Relaxed structures: F-43m BeTe(110) on Pnnm OsSb2(110)

4 cells of BeTe(110) on 3 of OsSb2(110), with [1-11] along [1-11]; the film is strained by −1.0% and −2.8% in the plane and +1.2% along its normal. The learned potential PET-MAD placed the film on the substrate, for up to three pairs of terminations. DFT then relaxed up to 6 Å on each side of the interface, with the rest of the substrate held and the rest of the film rigid, and the same atoms of each slab alone.

The interface (40 Be, 30 Os, 60 Sb and 40 Te atoms), relaxed in r2SCAN+rVV10:
170
Lattice="3.2256 8.9629 0 -9.6767 0 0 0 0 56" pbc="T T F"
Sb -6.454 3.891 7.107
Sb -3.228 3.891 7.107
Sb -0.003 3.891 7.107
Sb -4.84 8.832 8.056
Sb -1.615 8.832 8.056
Sb 1.611 8.832 8.056
Os -8.068 2.426 8.742
Os -4.842 2.426 8.742
Os -1.617 2.426 8.742
Os -6.454 6.877 8.838
Os -3.228 6.877 8.838
Os -0.002 6.877 8.838
Sb -4.838 4.96 9.659
Sb -1.613 4.96 9.659
Sb 1.613 4.96 9.659
Sb -6.451 1.857 10.794
Sb -3.226 1.857 10.794
Sb 0 1.857 10.794
Sb -6.452 7.958 11.207
Sb -3.227 7.958 11.207
Sb -0.001 7.958 11.207
Sb -4.838 4.855 12.478
Sb -1.613 4.855 12.478
Sb 1.613 4.855 12.478
Os -6.451 2.887 13.267
Os -3.226 2.887 13.267
Os 0 2.887 13.267
Os -4.838 7.368 13.267
Os -1.613 7.368 13.267
Os 1.613 7.368 13.267
Sb -8.064 0.919 14.055
Sb -4.838 0.919 14.055
Sb -1.613 0.919 14.055
Sb -6.451 6.819 15.314
Sb -3.226 6.819 15.314
Sb 0 6.819 15.314
Sb -6.451 3.968 15.669
Sb -3.226 3.968 15.669
Sb 0 3.968 15.669
Sb -8.064 0.905 16.928
Sb -4.838 0.905 16.928
Sb -1.613 0.905 16.928
Os -8.064 3.418 17.716
Os -4.838 3.418 17.716
Os -1.613 3.418 17.716
Os -6.451 7.9 17.716
Os -3.226 7.9 17.716
Os 0 7.9 17.716
Sb -4.838 5.932 18.505
Sb -1.613 5.932 18.505
Sb 1.613 5.932 18.505
Sb -6.451 2.869 19.764
Sb -3.226 2.869 19.764
Sb 0 2.869 19.764
Sb -6.451 0.018 20.119
Sb -3.226 0.018 20.119
Sb 0 0.018 20.119
Sb -4.838 5.918 21.378
Sb -1.613 5.918 21.378
Sb 1.613 5.918 21.378
Os -6.451 3.95 22.166
Os -3.226 3.95 22.166
Os 0 3.95 22.166
Os -4.838 8.431 22.166
Os -1.613 8.431 22.166
Os 1.613 8.431 22.166
Sb -8.064 1.982 22.955
Sb -4.838 1.982 22.955
Sb -1.613 1.982 22.955
Sb -6.439 7.83 24.199
Sb -3.231 7.811 24.188
Sb -0.005 7.881 24.213
Sb -6.448 4.981 24.616
Sb -3.237 4.967 24.618
Sb -0.013 5.016 24.607
Sb -4.964 1.914 25.761
Sb -1.524 1.904 25.761
Sb -8.039 1.965 25.9
Os -6.379 8.89 26.526
Os -3.246 8.852 26.502
Os -3.264 0.08 26.553
Os -4.859 4.413 26.669
Os -1.594 4.411 26.656
Os 1.591 4.53 26.695
Sb 1.57 7.088 27.296
Sb -4.789 6.968 27.425
Sb -1.602 6.99 27.351
Sb -3.267 2.704 28.126
Sb 0.036 3.51 28.597
Sb -6.434 4.706 28.795
Te -9.345 0.027 30.39
Te 0.415 6.845 30.526
Te -6.042 2.302 30.581
Be -6.858 6.66 30.635
Be -3.636 2.611 30.714
Te -2.866 4.863 30.657
Be -0.47 4.664 30.774
Be -7.101 0.208 30.958
Be -0.355 1.118 32.516
Te -2.782 1.244 32.532
Te 0.425 3.409 32.624
Be -0.355 7.934 32.567
Be -6.839 3.404 32.656
Te -6.041 5.666 32.671
Be -3.638 5.688 32.738
Te -2.795 7.95 32.666
Te -9.272 0.083 34.613
Be -3.586 2.291 34.613
Be -0.37 4.532 34.633
Te 0.404 6.819 34.614
Be -6.853 0.081 34.675
Te -6.012 2.319 34.651
Te -2.788 4.555 34.674
Be -6.859 6.786 34.654
Te -2.803 1.202 36.652
Be -0.382 1.179 36.653
Be -6.833 3.42 36.653
Te 0.423 3.443 36.652
Te -6.028 5.684 36.652
Be -3.608 5.66 36.653
Te -2.803 7.925 36.652
Be -0.382 7.901 36.653
Te -9.254 0.082 38.672
Be -6.833 0.059 38.672
Te -6.028 2.323 38.672
Be -3.608 2.299 38.672
Be -0.382 4.54 38.672
Te -2.803 4.563 38.672
Be -6.833 6.781 38.672
Te 0.423 6.804 38.672
Te -2.803 1.202 40.691
Be -0.382 1.179 40.691
Be -6.833 3.42 40.691
Te 0.423 3.443 40.691
Te -6.028 5.684 40.691
Be -3.608 5.66 40.691
Te -2.803 7.925 40.691
Be -0.382 7.901 40.691
Te -9.254 0.082 42.71
Be -6.833 0.059 42.711
Te -6.028 2.323 42.71
Be -3.608 2.299 42.711
Be -0.382 4.54 42.711
Te -2.803 4.563 42.71
Be -6.833 6.781 42.711
Te 0.423 6.804 42.71
Te -2.812 1.213 44.731
Be -0.391 1.189 44.698
Be -6.842 3.43 44.698
Te 0.413 3.454 44.731
Te -6.038 5.695 44.731
Be -3.617 5.67 44.698
Te -2.812 7.936 44.731
Be -0.391 7.911 44.698
Te -9.259 0.087 46.706
Te -6.033 2.328 46.706
Te -2.808 4.568 46.706
Te 0.418 6.809 46.706
Be -6.829 0.049 46.806
Be -3.603 2.29 46.806
Be -0.378 4.531 46.806
Be -6.829 6.771 46.806
Be -0.627 1.528 48.268
Be -7.078 3.769 48.268
Be -3.852 6.01 48.268
Be -0.627 8.251 48.268
Te -2.877 1.317 48.929
Te 0.348 3.558 48.929
Te -6.103 5.798 48.929
Te -2.877 8.039 48.929

The strained slab of F-43m BeTe(110) alone (40 Be and 40 Te atoms), relaxed in r2SCAN+rVV10:
80
Lattice="3.2256 8.9629 0 -9.6767 0 0 0 0 32" pbc="T T F"
Te -9.327 0.177 6.753
Te -6.102 2.417 6.755
Te -2.877 4.655 6.752
Te 0.349 6.897 6.753
Be -7.078 0.389 7.418
Be -3.852 2.626 7.413
Be -0.628 4.868 7.415
Be -7.078 7.111 7.416
Be -0.377 1.152 8.874
Be -6.829 3.393 8.876
Be -3.602 5.634 8.874
Be -0.378 7.873 8.874
Te -2.806 1.187 8.973
Te 0.419 3.428 8.972
Te -6.03 5.669 8.974
Te -2.806 7.911 8.975
Te -9.262 0.071 10.949
Te -6.035 2.313 10.949
Te -2.81 4.555 10.948
Te 0.416 6.795 10.948
Be -6.842 0.05 10.984
Be -3.615 2.29 10.982
Be -0.39 4.531 10.983
Be -6.841 6.77 10.982
Te -2.801 1.184 12.971
Be -0.381 1.161 12.972
Be -6.832 3.401 12.972
Te 0.424 3.425 12.971
Be -3.606 5.642 12.972
Te -6.027 5.665 12.971
Te -2.801 7.906 12.971
Be -0.381 7.883 12.972
Be -6.832 0.04 14.991
Te -9.252 0.064 14.991
Te -6.027 2.304 14.991
Be -3.606 2.281 14.991
Te -2.801 4.545 14.991
Be -0.381 4.522 14.991
Be -6.832 6.762 14.991
Te 0.424 6.786 14.991
Te -2.801 1.184 17.01
Be -0.381 1.161 17.011
Be -6.832 3.401 17.011
Te 0.424 3.425 17.01
Be -3.606 5.642 17.011
Te -6.027 5.665 17.01
Te -2.801 7.906 17.01
Be -0.381 7.883 17.011
Be -6.832 0.04 19.03
Te -9.252 0.064 19.029
Te -6.027 2.304 19.029
Be -3.606 2.281 19.03
Te -2.801 4.545 19.029
Be -0.381 4.522 19.03
Be -6.832 6.762 19.03
Te 0.424 6.786 19.029
Be -0.39 1.171 21.017
Be -6.841 3.411 21.017
Be -3.615 5.652 21.017
Be -0.39 7.893 21.017
Te -2.811 1.195 21.05
Te 0.415 3.436 21.05
Te -6.037 5.676 21.05
Te -2.811 7.917 21.05
Te -9.258 0.069 23.025
Te -6.032 2.309 23.025
Te -2.806 4.55 23.025
Te 0.419 6.791 23.025
Be -6.828 0.031 23.125
Be -3.602 2.272 23.125
Be -0.376 4.512 23.125
Be -6.828 6.753 23.125
Be -0.625 1.51 24.587
Be -7.076 3.751 24.587
Be -3.851 5.992 24.587
Be -0.625 8.232 24.587
Te -2.876 1.299 25.248
Te 0.35 3.539 25.248
Te -6.101 5.78 25.248
Te -2.876 8.021 25.248
